Relaxed structures from a DFT study of N on O's site in HfZrO4 (P-1)

They can include metastable forms and reference structures, such as a clean host or a free molecule. Learned potentials proposed many of the starting structures, and made any amorphous part.

A periodic cell (Hf12NO47Zr12, atomic moments summing to 0.7 μB), relaxed in r2SCAN:
72
Lattice="-6.0065 5.1987 -5.2178 -6.0416 -5.2094 -5.2139 -3.3502 0.0228 10.493" pbc="T T T"
O -8.519 -0.867 -7.002
Zr -10.251 0.22 -6.724
Hf -7.358 -2.39 -6.302
Hf -7.339 2.812 -6.304
O -9.06 1.739 -6.011
O -10.918 -1.279 -5.314
O -6.277 -3.942 -5.113
O -11.384 1.268 -5.074
O -6.248 1.28 -5.11
O -8.103 -1.736 -4.403
O -8.089 3.461 -4.397
Hf -9.824 -2.812 -4.119
Hf -9.808 2.38 -4.113
Zr -12.049 -0.229 -3.667
Zr -6.911 -0.217 -3.718
O -8.65 0.884 -3.388
N -5.233 -1.303 -2.792
O -10.456 -1.358 -2.697
O -5.31 3.875 -2.723
O -5.84 -3.798 -2.474
O -10.948 1.353 -2.461
O -5.819 1.394 -2.485
O -7.605 -0.893 -1.771
O -2.469 -0.846 -1.768
O -7.617 4.338 -1.774
O -12.765 -0.876 -1.747
Zr -14.501 0.22 -1.475
Zr -9.355 0.222 -1.487
Zr -4.234 0.227 -1.486
Hf -6.448 2.826 -1.068
Hf -6.512 -2.415 -1.007
O -8.204 -3.477 -0.754
O -8.165 1.741 -0.778
O -3.035 1.774 -0.801
O -10.022 -1.283 -0.079
O -4.92 -1.285 -0.104
O -10.488 1.275 0.146
O -5.36 1.283 0.14
O -7.197 3.463 0.838
O -7.227 -1.752 0.867
O -12.339 -1.747 0.87
Hf -8.961 -2.821 1.14
Hf -8.922 2.394 1.117
Zr -6.027 -0.213 1.546
Zr -0.898 -0.216 1.519
Zr -11.152 -0.215 1.561
O -7.779 -4.336 1.825
O -12.889 0.867 1.845
O -7.755 0.879 1.825
O -2.622 0.885 1.813
O -4.434 -1.351 2.511
O -9.574 -1.344 2.535
O -9.55 3.854 2.532
O -10.082 -3.834 2.771
O -10.061 1.371 2.769
O -4.931 1.361 2.755
O -6.733 -0.855 3.47
Zr -8.47 0.24 3.749
Zr -3.354 0.218 3.73
Hf -5.576 -2.383 4.164
Hf -5.558 2.822 4.172
O -7.293 -3.459 4.42
O -7.282 1.759 4.458
O -9.124 -1.259 5.138
O -4 -1.275 5.136
O -9.116 3.936 5.159
O -4.481 1.279 5.37
O -6.309 -1.75 6.066
Hf -8.038 -2.836 6.328
Hf -8.033 2.413 6.362
Zr -5.142 -0.217 6.781
O -6.889 0.864 7.057

A periodic cell (Hf12NO47Zr12, charge +2, atomic moments summing to 0.8 μB), relaxed in r2SCAN:
72
Lattice="-6.0065 5.1987 -5.2178 -6.0416 -5.2094 -5.2139 -3.3502 0.0228 10.493" pbc="T T T"
O -8.515 -0.892 -7.011
Zr -10.219 0.177 -6.717
Hf -7.335 -2.389 -6.298
Hf -7.363 2.832 -6.328
O -9.038 1.7 -5.963
O -10.945 -1.302 -5.307
O -6.244 1.348 -5.179
O -6.294 -3.924 -5.103
O -11.334 1.221 -5.011
O -8.15 -1.671 -4.427
O -8.08 3.469 -4.399
Hf -9.835 -2.793 -4.096
Hf -9.791 2.441 -4.084
Zr -7.017 -0.051 -3.911
Zr -12.084 -0.273 -3.647
O -8.705 0.894 -3.321
O -10.433 -1.323 -2.668
O -5.316 3.868 -2.71
O -5.779 -3.828 -2.464
N -5.95 -1.254 -2.481
O -5.839 1.385 -2.528
O -11.005 1.392 -2.421
O -7.161 -0.907 -1.885
O -2.596 -0.908 -1.81
O -7.64 4.33 -1.764
O -12.782 -0.889 -1.749
Zr -14.526 0.204 -1.48
Zr -9.522 0.311 -1.457
Zr -4.216 0.304 -1.465
Hf -6.471 2.815 -1.075
O -8.221 -3.439 -0.761
Hf -6.408 -2.614 -0.837
O -8.172 1.668 -0.762
O -3.027 1.752 -0.77
O -4.874 -1.29 -0.06
O -10.003 -1.24 -0.072
O -5.365 1.293 0.132
O -10.538 1.314 0.152
O -7.238 3.468 0.82
O -12.333 -1.727 0.866
O -7.239 -1.731 0.872
Hf -8.947 2.401 1.126
Hf -8.973 -2.804 1.158
Zr -6.024 -0.196 1.545
Zr -0.904 -0.206 1.54
Zr -11.144 -0.208 1.575
O -7.777 -4.317 1.832
O -12.873 0.886 1.85
O -7.753 0.905 1.83
O -2.615 0.91 1.828
O -4.44 -1.328 2.544
O -9.593 3.877 2.542
O -9.568 -1.347 2.561
O -10.101 -3.839 2.78
O -10.069 1.384 2.75
O -4.934 1.383 2.75
O -6.756 -0.849 3.458
Zr -3.368 0.23 3.73
Zr -8.459 0.263 3.724
Hf -5.612 -2.331 4.184
Hf -5.553 2.817 4.187
O -7.313 -3.475 4.487
O -7.26 1.752 4.478
O -4.051 -1.262 5.157
O -9.129 -1.237 5.172
O -9.133 3.959 5.155
O -4.484 1.301 5.379
O -6.416 -1.683 6.076
Hf -8.04 -2.867 6.292
Hf -8.023 2.448 6.355
Zr -5.168 -0.19 6.784
O -6.896 0.906 7.097

A periodic cell (Hf12NO47Zr12, charge +5), relaxed in r2SCAN:
72
Lattice="-6.0065 5.1987 -5.2178 -6.0416 -5.2094 -5.2139 -3.3502 0.0228 10.493" pbc="T T T"
Zr -10.302 0.178 -6.803
O -8.402 -0.8 -6.728
O -8.895 1.516 -5.863
O -10.89 -1.264 -5.263
O -6.183 1.305 -5.151
O -6.253 -4.018 -5.138
O -11.359 1.241 -5.096
Zr -7.716 -0.001 -4.818
O -8.076 3.434 -4.429
O -8.06 -1.871 -4.274
Hf -9.82 -2.827 -4.067
Hf -9.828 2.438 -4.088
Zr -12.02 -0.246 -3.618
O -8.788 0.821 -3.373
O -5.31 3.739 -2.674
O -10.396 -1.351 -2.641
O -6.336 1.231 -2.565
O -5.69 -3.558 -2.512
O -10.981 1.367 -2.433
N -6.132 0.054 -2.145
O -2.49 -1.011 -1.822
O -12.743 -0.926 -1.753
O -7.137 -0.653 -1.845
O -7.56 4.412 -1.738
Zr -14.461 0.153 -1.516
Zr -9.471 0.276 -1.447
Zr -3.96 0.2 -1.338
Hf -6.486 -2.614 -0.858
Hf -6.495 2.893 -0.94
O -8.271 -3.4 -0.827
O -8.16 1.698 -0.754
O -2.987 1.793 -0.766
O -4.867 -1.365 -0.167
O -9.979 -1.248 -0.06
O -5.341 1.272 0.069
O -10.512 1.278 0.165
O -7.257 -1.693 0.803
O -7.216 3.484 0.846
O -12.258 -1.781 0.929
Hf -8.971 -2.828 1.149
Hf -8.927 2.369 1.138
Zr -0.93 -0.277 1.506
Zr -6.021 -0.189 1.518
Zr -11.084 -0.209 1.587
O -7.73 -4.309 1.811
O -2.65 0.785 1.762
O -7.723 0.889 1.844
O -12.875 0.794 1.852
O -4.425 -1.343 2.509
O -9.556 3.846 2.515
O -9.583 -1.409 2.567
O -10.087 -3.92 2.746
O -4.922 1.359 2.736
O -10.021 1.333 2.776
O -6.722 -0.904 3.418
Zr -8.377 0.194 3.749
Zr -3.37 0.195 3.718
Hf -10.596 -2.527 4.19
Hf -5.572 -2.37 4.166
Hf -10.566 2.829 4.155
Hf -5.491 2.802 4.176
O -7.272 -3.515 4.448
O -7.194 1.708 4.491
O -4.026 -1.289 5.143
O -9.07 3.901 5.15
O -9.165 -1.286 5.182
O -4.476 1.268 5.373
O -6.396 -1.699 6.053
Hf -8.004 -2.884 6.205
Hf -7.92 2.421 6.291
Zr -5.142 -0.225 6.738
O -7.032 0.821 7.206

A periodic cell (Hf12NO47Zr12, charge +4, atomic moments summing to 0.8 μB), relaxed in r2SCAN:
72
Lattice="-6.0065 5.1987 -5.2178 -6.0416 -5.2094 -5.2139 -3.3502 0.0228 10.493" pbc="T T T"
O -8.585 -0.937 -7.042
Zr -10.272 0.206 -6.738
Hf -7.385 -2.353 -6.267
Hf -7.266 2.698 -6.271
O -9.006 1.637 -5.982
O -10.977 -1.275 -5.31
O -6.328 -4.009 -5.157
O -11.394 1.288 -5.093
O -6.243 1.297 -5.119
O -8.2 3.596 -4.592
O -8.205 -1.647 -4.458
Hf -9.853 2.429 -4.198
Hf -9.858 -2.781 -4.063
Zr -7.083 -0.11 -3.764
Zr -12.075 -0.23 -3.683
O -8.653 0.993 -3.369
N -3.731 -1.612 -2.884
O -10.453 -1.325 -2.671
O -5.384 3.881 -2.713
O -5.847 -3.678 -2.519
O -10.931 1.337 -2.489
O -5.817 1.338 -2.49
O -2.839 -1.166 -1.974
O -7.41 -0.896 -1.895
O -7.74 4.254 -1.854
O -12.811 -0.923 -1.8
Zr -14.496 0.174 -1.486
Zr -9.357 0.221 -1.459
Zr -4.317 0.408 -1.402
Hf -6.516 2.859 -1.056
Hf -6.58 -2.485 -0.946
O -8.223 -3.522 -0.689
O -8.168 1.682 -0.714
O -2.992 1.667 -0.705
O -4.962 -1.251 -0.23
O -9.987 -1.248 -0.052
O -10.529 1.31 0.133
O -5.395 1.345 0.169
O -12.338 -1.702 0.837
O -7.313 3.552 0.783
O -7.247 -1.706 0.877
Hf -8.961 2.394 1.132
Hf -8.941 -2.759 1.188
Zr -0.979 -0.252 1.509
Zr -11.148 -0.21 1.578
Zr -6.058 -0.171 1.551
O -12.906 0.85 1.832
O -7.779 -4.288 1.878
O -7.748 0.929 1.897
O -2.611 0.963 1.882
O -4.476 -1.346 2.452
O -9.571 -1.34 2.63
O -9.693 3.905 2.575
O -10.109 -3.829 2.782
O -10.051 1.354 2.766
O -4.953 1.368 2.769
O -6.74 -0.901 3.522
Zr -3.394 0.227 3.712
Zr -8.426 0.215 3.784
Hf -5.53 -2.45 4.042
Hf -5.567 2.849 4.176
O -7.26 -3.477 4.489
O -7.242 1.714 4.529
O -4.187 -1.257 5.151
O -9.114 3.897 5.162
O -9.135 -1.296 5.337
O -4.458 1.358 5.365
Hf -8.162 -3.016 6.24
O -6.513 -1.579 6.385
Hf -7.994 2.448 6.371
Zr -5.032 0.021 6.743
O -6.804 0.969 7.189

A periodic cell (Hf12NO47Zr12, charge -1), relaxed in r2SCAN:
72
Lattice="-6.0065 5.1987 -5.2178 -6.0416 -5.2094 -5.2139 -3.3502 0.0228 10.493" pbc="T T T"
O -8.538 -0.889 -7.016
Zr -10.26 0.227 -6.722
Hf -7.372 -2.397 -6.306
Hf -7.337 2.809 -6.299
O -9.047 1.723 -6.018
O -10.913 -1.273 -5.316
O -6.276 -3.931 -5.099
O -11.398 1.253 -5.089
O -6.244 1.271 -5.106
O -8.113 -1.741 -4.41
O -8.068 3.448 -4.391
Hf -9.831 -2.816 -4.112
Hf -9.853 2.447 -4.142
Zr -12.045 -0.214 -3.676
Zr -6.934 -0.213 -3.698
O -8.66 0.871 -3.417
O -10.469 -1.35 -2.701
O -5.345 -1.348 -2.747
O -5.306 3.843 -2.717
O -5.825 -3.838 -2.483
O -10.972 1.373 -2.469
O -5.833 1.358 -2.481
O -7.651 -0.869 -1.778
O -2.489 -0.875 -1.786
O -7.607 4.345 -1.765
O -12.77 -0.866 -1.747
Zr -14.501 0.231 -1.465
Zr -9.364 0.242 -1.506
Zr -4.265 0.192 -1.467
Hf -6.443 2.82 -1.068
Hf -6.44 -2.349 -1.044
O -8.196 -3.463 -0.758
O -3.041 1.734 -0.785
O -8.179 1.764 -0.785
O -10.042 -1.265 -0.088
N -4.898 -1.259 -0.074
O -5.383 1.342 0.146
O -10.494 1.29 0.152
O -7.27 -1.716 0.841
O -7.204 3.48 0.833
O -12.354 -1.734 0.853
Hf -8.945 -2.807 1.118
Hf -8.918 2.395 1.125
Zr -5.985 -0.233 1.513
Zr -0.888 -0.219 1.531
Zr -11.16 -0.211 1.558
O -7.777 -4.319 1.835
O -12.888 0.891 1.841
O -7.762 0.883 1.814
O -2.615 0.884 1.814
O -9.588 -1.346 2.533
O -9.544 3.855 2.546
O -4.42 -1.348 2.572
O -10.083 -3.837 2.779
O -10.067 1.368 2.771
O -4.918 1.369 2.755
O -6.749 -0.879 3.46
Zr -8.465 0.231 3.728
Zr -3.338 0.24 3.743
Hf -5.575 -2.371 4.176
Hf -5.559 2.829 4.164
O -7.284 1.758 4.449
O -7.302 -3.45 4.462
O -9.145 -1.265 5.141
O -4.008 -1.257 5.158
O -9.111 3.946 5.161
O -4.49 1.295 5.373
O -6.331 -1.729 6.075
Hf -8.061 -2.793 6.36
Hf -8.03 2.393 6.364
Zr -5.143 -0.205 6.792
O -6.867 0.885 7.046

A periodic cell (Hf12NO47Zr12, charge +1), relaxed in r2SCAN:
72
Lattice="-6.0065 5.1987 -5.2178 -6.0416 -5.2094 -5.2139 -3.3502 0.0228 10.493" pbc="T T T"
O -8.518 -0.898 -7.011
Zr -10.254 0.185 -6.724
Hf -7.373 -2.409 -6.296
Hf -7.386 2.791 -6.281
O -9.091 1.714 -5.985
O -10.914 -1.307 -5.31
O -6.289 -3.949 -5.123
O -11.394 1.186 -5.138
O -6.269 1.276 -5.089
O -8.104 -1.735 -4.412
O -8.169 3.476 -4.398
Hf -9.806 -2.772 -4.1
Hf -9.89 2.372 -4.09
Zr -12.065 -0.212 -3.689
Zr -6.926 -0.211 -3.692
O -8.654 0.872 -3.394
O -5.342 -1.383 -2.751
O -10.493 -1.323 -2.692
O -5.332 3.82 -2.72
O -5.832 -3.905 -2.548
O -5.853 1.337 -2.454
O -10.973 1.372 -2.474
O -12.807 -0.867 -1.754
O -7.671 -0.915 -1.77
O -2.602 -0.926 -1.775
O -7.598 4.357 -1.742
Zr -14.523 0.224 -1.463
Zr -9.366 0.232 -1.493
Zr -4.291 0.231 -1.487
Hf -6.487 -2.473 -1.238
Hf -6.457 2.816 -1.051
O -8.182 1.75 -0.765
O -3.043 1.712 -0.775
O -8.216 -3.412 -0.667
O -10.017 -1.291 -0.059
N -5.176 -1.342 0.018
O -10.506 1.282 0.15
O -5.349 1.348 0.171
O -6.441 -1.794 0.76
O -7.229 3.482 0.848
O -12.363 -1.727 0.86
Hf -8.95 2.403 1.128
Hf -9.113 -2.898 1.157
Zr -0.92 -0.244 1.512
Zr -11.157 -0.199 1.571
Zr -5.934 -0.005 1.692
O -7.782 -4.247 1.847
O -7.779 0.85 1.808
O -12.87 0.893 1.854
O -2.608 0.917 1.862
O -9.551 -1.38 2.528
O -4.391 -1.309 2.601
O -9.608 3.851 2.564
O -10.137 -3.866 2.772
O -10.07 1.354 2.783
O -4.882 1.416 2.82
O -6.773 -0.874 3.459
Zr -8.499 0.224 3.765
Zr -3.308 0.215 3.776
Hf -5.58 -2.37 4.162
Hf -5.595 2.874 4.187
O -7.308 -3.464 4.453
O -7.286 1.743 4.46
O -9.153 -1.266 5.148
O -4.018 -1.271 5.18
O -9.156 3.927 5.166
O -4.527 1.262 5.411
O -6.357 -1.733 6.049
Hf -8.056 -2.826 6.328
Hf -8.048 2.406 6.364
Zr -5.201 -0.256 6.814
O -6.906 0.892 7.107

A periodic cell (Hf12NO47Zr12, charge +3), relaxed in r2SCAN:
72
Lattice="-6.0065 5.1987 -5.2178 -6.0416 -5.2094 -5.2139 -3.3502 0.0228 10.493" pbc="T T T"
O -8.538 -0.957 -7.068
Zr -10.22 0.182 -6.715
Hf -7.336 -2.382 -6.291
Hf -7.293 2.621 -6.321
O -8.914 1.497 -5.829
O -10.985 -1.301 -5.312
O -6.254 -3.909 -5.1
O -11.376 1.331 -5.117
O -6.254 1.278 -5.078
O -8.162 -1.675 -4.442
Hf -9.837 -2.801 -4.117
Hf -9.857 2.246 -4.05
Zr -12.096 -0.238 -3.67
Zr -6.939 -0.246 -3.651
O -8.57 0.976 -3.272
O -10.515 -1.348 -2.698
O -5.319 3.885 -2.723
O -5.377 -1.344 -2.59
O -5.836 -3.886 -2.504
O -5.848 1.413 -2.501
O -10.979 1.321 -2.448
O -7.724 4.205 -1.933
O -7.748 -0.968 -1.816
O -12.87 -0.935 -1.805
O -2.885 -1.261 -1.582
Zr -4.262 0.398 -1.573
Zr -14.526 0.241 -1.452
Zr -9.39 0.215 -1.446
Hf -6.614 -2.491 -1.143
Hf -6.52 2.837 -1.075
O -3.008 1.746 -0.782
O -8.207 -3.547 -0.747
O -8.16 1.677 -0.687
N -3.505 -1.2 -0.269
O -10.028 -1.293 -0.057
O -5.366 1.19 0.127
O -10.521 1.296 0.169
O -2.419 -1.435 0.623
O -7.022 -1.704 0.719
O -12.399 -1.664 0.798
O -7.309 3.551 0.774
Hf -8.925 -2.792 1.138
Hf -8.972 2.409 1.117
Zr -0.84 -0.122 1.543
Zr -11.162 -0.228 1.568
Zr -6.118 -0.106 1.646
O -7.762 -4.254 1.886
O -12.837 0.951 1.924
O -7.768 0.965 1.918
O -2.565 0.986 1.855
O -4.507 -1.353 2.404
O -9.521 -1.353 2.552
O -9.758 3.863 2.561
O -10.104 -3.849 2.765
O -10.048 1.32 2.78
O -4.935 1.367 2.756
O -6.775 -0.878 3.495
Zr -3.382 0.193 3.659
Zr -8.477 0.213 3.817
Hf -5.608 -2.405 4.167
Hf -5.584 2.847 4.162
O -7.295 -3.48 4.52
O -7.272 1.728 4.506
O -4.034 -1.271 5.083
O -9.136 -1.26 5.224
O -9.25 3.907 5.189
O -4.447 1.305 5.358
O -6.334 -1.669 6.094
Hf -8.014 -2.769 6.398
Hf -8.037 2.454 6.355
Zr -5.104 -0.133 6.671
O -6.808 0.945 7.102

A periodic cell (Hf12NO47Zr12, atomic moments summing to 0.7 μB), relaxed in r2SCAN:
72
Lattice="-6.0065 5.1987 -5.2178 -6.0416 -5.2094 -5.2139 -3.3502 0.0228 10.493" pbc="T T T"
O -8.521 -0.866 -6.999
Zr -10.267 0.209 -6.724
Hf -7.356 -2.386 -6.302
Hf -7.354 2.821 -6.304
O -9.092 1.762 -6.027
O -10.924 -1.3 -5.317
O -6.276 -3.93 -5.11
O -11.396 1.238 -5.089
O -6.262 1.276 -5.11
O -8.102 -1.754 -4.396
O -8.067 3.428 -4.38
Hf -9.83 -2.81 -4.114
Hf -9.817 2.376 -4.103
Zr -12.053 -0.224 -3.678
Zr -6.916 -0.226 -3.693
O -8.646 0.839 -3.413
O -10.467 -1.352 -2.699
O -5.317 -1.364 -2.723
O -5.315 3.852 -2.723
O -5.839 -3.855 -2.493
O -10.954 1.364 -2.46
O -5.833 1.371 -2.492
O -7.641 -0.882 -1.778
O -2.494 -0.851 -1.791
O -7.625 4.336 -1.775
O -12.77 -0.86 -1.749
Zr -14.505 0.234 -1.473
Zr -9.368 0.223 -1.491
Zr -4.234 0.27 -1.527
Hf -6.479 -2.397 -1.09
Hf -6.464 2.824 -1.071
O -8.208 -3.466 -0.762
O -8.18 1.745 -0.781
O -3.045 1.768 -0.803
N -4.829 -1.321 -0.163
O -10.03 -1.269 -0.076
O -5.372 1.271 0.139
O -10.503 1.29 0.15
O -7.196 -1.719 0.834
O -7.209 3.47 0.83
O -12.353 -1.725 0.859
Hf -8.94 -2.804 1.122
Hf -8.939 2.409 1.115
Zr -0.9 -0.22 1.516
Zr -11.161 -0.204 1.563
Zr -6.061 -0.181 1.57
O -7.773 -4.313 1.83
O -12.893 0.885 1.845
O -7.77 0.9 1.838
O -2.628 0.879 1.807
O -9.567 -1.333 2.537
O -4.468 -1.338 2.496
O -9.558 3.868 2.53
O -10.08 -3.821 2.767
O -10.072 1.382 2.772
O -4.933 1.376 2.756
O -6.752 -0.843 3.481
Zr -3.349 0.238 3.728
Zr -8.493 0.247 3.759
Hf -5.588 -2.374 4.169
Hf -5.566 2.836 4.172
O -7.295 1.774 4.445
O -7.308 -3.441 4.452
O -4.011 -1.264 5.125
O -9.124 3.948 5.149
O -9.138 -1.259 5.159
O -4.477 1.299 5.37
O -6.323 -1.732 6.075
Hf -8.039 2.417 6.344
Hf -8.05 -2.802 6.356
Zr -5.145 -0.198 6.772
O -6.87 0.901 7.028

A periodic cell (Hf12NO47Zr12, charge +2, atomic moments summing to 0.8 μB), relaxed in r2SCAN:
72
Lattice="-6.0065 5.1987 -5.2178 -6.0416 -5.2094 -5.2139 -3.3502 0.0228 10.493" pbc="T T T"
O -8.508 -0.886 -6.999
Zr -10.244 0.178 -6.729
Hf -7.347 -2.399 -6.295
Hf -7.373 2.793 -6.299
O -9.096 1.728 -5.979
O -10.92 -1.287 -5.305
O -6.28 -3.946 -5.127
O -11.402 1.26 -5.131
O -6.273 1.277 -5.093
O -8.09 -1.732 -4.412
O -8.179 3.488 -4.419
Hf -9.789 -2.764 -4.103
Hf -9.799 2.31 -4.066
Zr -12.066 -0.21 -3.682
Zr -6.887 -0.229 -3.686
O -8.631 0.867 -3.383
O -5.324 -1.396 -2.71
O -10.486 -1.323 -2.693
O -5.325 3.824 -2.72
O -5.832 -3.932 -2.566
O -5.844 1.34 -2.471
O -10.953 1.355 -2.468
O -7.681 -0.95 -1.8
O -12.804 -0.866 -1.765
O -2.594 -0.921 -1.784
O -7.603 4.332 -1.762
Zr -14.52 0.227 -1.467
Zr -9.366 0.207 -1.473
Zr -4.231 0.282 -1.547
Hf -6.55 -2.549 -1.287
Hf -6.456 2.808 -1.049
O -8.167 1.725 -0.76
O -3.027 1.741 -0.79
O -8.239 -3.457 -0.676
O -10.006 -1.302 -0.049
N -5.461 -1.339 0.113
O -10.499 1.273 0.153
O -5.314 1.301 0.157
O -6.684 -1.656 0.685
O -7.221 3.479 0.842
O -12.362 -1.716 0.859
Hf -8.943 2.4 1.125
Hf -9.119 -2.902 1.164
Zr -0.913 -0.244 1.5
Zr -11.149 -0.198 1.579
O -7.766 -4.228 1.849
Zr -5.937 0.037 1.776
O -7.778 0.867 1.838
O -12.863 0.893 1.865
O -2.602 0.917 1.857
O -9.544 -1.379 2.542
O -4.411 -1.332 2.557
O -9.6 3.856 2.553
O -10.13 -3.864 2.769
O -10.071 1.36 2.782
O -4.867 1.43 2.83
O -6.763 -0.869 3.495
Zr -8.506 0.232 3.78
Zr -3.307 0.189 3.768
Hf -5.575 -2.391 4.167
Hf -5.596 2.881 4.195
O -7.296 -3.472 4.461
O -7.284 1.749 4.463
O -9.132 -1.262 5.171
O -4.008 -1.287 5.16
O -9.156 3.926 5.16
O -4.53 1.252 5.41
O -6.341 -1.742 6.059
Hf -8.037 -2.83 6.33
Hf -8.052 2.425 6.353
Zr -5.178 -0.261 6.795
O -6.884 0.914 7.102

A periodic cell (Hf12NO47Zr12, charge +5), relaxed in r2SCAN:
72
Lattice="-6.0065 5.1987 -5.2178 -6.0416 -5.2094 -5.2139 -3.3502 0.0228 10.493" pbc="T T T"
O -8.45 -0.831 -6.918
Zr -10.16 0.21 -6.771
Hf -7.289 -2.398 -6.283
Hf -7.354 2.834 -6.337
O -9.232 1.822 -5.869
O -10.911 -1.212 -5.263
O -6.233 -3.899 -5.107
O -6.259 1.355 -5.134
O -8.064 3.582 -4.422
Hf -9.859 -2.771 -4.173
O -7.975 -1.821 -4.108
Hf -9.548 2.416 -3.936
Zr -6.8 -0.056 -3.691
Zr -6.768 4.974 -3.724
Zr -12.092 -0.299 -3.555
O -8.592 0.83 -3.37
O -5.38 -1.348 -2.715
O -5.258 3.885 -2.726
O -10.431 -1.363 -2.646
O -5.777 -3.89 -2.548
O -10.927 1.39 -2.526
O -5.804 1.437 -2.518
Hf -7.291 -2.605 -2.227
O -2.588 -0.911 -1.816
O -7.591 4.361 -1.785
O -12.784 -0.888 -1.743
O -7.591 -0.745 -1.646
Zr -4.188 0.308 -1.639
Zr -14.504 0.257 -1.456
Zr -9.349 0.231 -1.435
Hf -6.479 2.859 -1.066
Hf -11.576 -2.355 -0.991
O -8.337 -3.378 -0.75
O -8.203 1.838 -0.817
O -3.003 1.806 -0.763
O -5.884 -3.835 0.015
O -9.975 -1.275 -0.019
O -5.262 1.106 0.099
O -10.501 1.293 0.142
N -5.678 -2.676 0.479
O -6.68 -1.963 0.765
O -12.326 -1.673 0.853
O -7.159 3.398 0.875
Hf -8.958 2.427 1.108
Hf -9.059 -2.867 1.16
Zr -11.095 -0.18 1.575
Zr -6.039 0.043 1.74
O -7.751 -4.263 1.848
O -7.847 0.815 1.77
O -12.804 0.943 1.897
O -2.431 1.117 1.986
O -4.395 -1.229 2.431
O -9.586 3.883 2.538
O -9.528 -1.368 2.552
O -4.894 1.401 2.74
O -10.097 -3.828 2.78
O -10.075 1.393 2.786
O -6.777 -0.9 3.417
Zr -8.513 0.249 3.774
Zr -3.344 0.176 3.765
Hf -5.583 -2.398 4.149
O -7.239 1.734 4.439
O -7.27 -3.458 4.47
O -3.998 -1.279 5.125
O -9.115 3.954 5.129
O -9.144 -1.204 5.177
O -4.505 1.277 5.4
O -6.316 -1.678 6.022
Hf -7.963 -2.763 6.347
Hf -7.991 2.485 6.305
Zr -5.134 -0.22 6.77
O -6.839 0.968 7.076

A periodic cell (Hf12NO47Zr12, charge +4, atomic moments summing to 0.8 μB), relaxed in r2SCAN:
72
Lattice="-6.0065 5.1987 -5.2178 -6.0416 -5.2094 -5.2139 -3.3502 0.0228 10.493" pbc="T T T"
O -8.52 -0.919 -7.034
Zr -10.213 0.179 -6.705
Hf -7.352 -2.401 -6.288
O -8.986 1.649 -5.875
O -10.996 -1.3 -5.304
O -6.263 -3.915 -5.108
O -11.38 1.335 -5.099
O -6.273 1.261 -5.097
O -8.168 -1.688 -4.441
Hf -9.846 -2.806 -4.126
Hf -9.889 2.197 -3.995
Zr -12.114 -0.256 -3.664
Zr -6.944 -0.273 -3.662
O -8.587 0.945 -3.297
O -10.522 -1.358 -2.695
O -5.302 3.899 -2.715
O -5.832 -3.876 -2.501
O -5.32 -1.328 -2.533
O -5.888 1.44 -2.535
O -10.977 1.3 -2.428
O -7.735 4.192 -1.959
O -12.884 -0.953 -1.812
O -7.739 -0.986 -1.839
Zr -4.357 0.449 -1.632
O -2.676 -1.023 -1.473
Zr -14.533 0.235 -1.456
Zr -9.389 0.186 -1.432
Hf -6.638 -2.508 -1.132
Hf -6.541 2.855 -1.07
O -3.053 1.761 -0.809
O -8.209 -3.58 -0.737
O -8.164 1.66 -0.7
N -3.278 -1.013 -0.266
O -10.024 -1.306 -0.053
O -5.382 1.17 0.101
O -10.522 1.282 0.171
O -7.025 -1.703 0.708
O -2.413 -1.471 0.66
O -12.398 -1.668 0.798
O -7.328 3.557 0.756
Hf -8.936 -2.806 1.142
Hf -8.977 2.398 1.106
Zr -11.164 -0.235 1.569
Zr -6.139 -0.109 1.645
Zr -0.811 -0.107 1.562
O -2.566 0.973 1.842
O -7.758 -4.245 1.904
O -12.841 0.94 1.932
O -7.772 0.961 1.922
O -4.515 -1.372 2.374
O -9.745 3.849 2.544
O -9.525 -1.372 2.561
O -4.937 1.352 2.742
O -10.118 -3.863 2.759
O -10.041 1.296 2.77
O -6.769 -0.891 3.497
Zr -3.391 0.184 3.649
Zr -8.472 0.182 3.819
Hf -5.614 -2.421 4.183
Hf -10.589 2.609 4.15
Hf -5.589 2.835 4.158
O -7.294 -3.495 4.536
O -7.286 1.722 4.499
O -4.047 -1.277 5.072
O -9.137 -1.275 5.248
O -9.256 3.902 5.192
O -4.458 1.301 5.349
O -6.331 -1.68 6.125
Hf -8.038 2.468 6.33
Hf -8.005 -2.781 6.393
Zr -5.102 -0.132 6.662
O -6.837 0.946 7.09
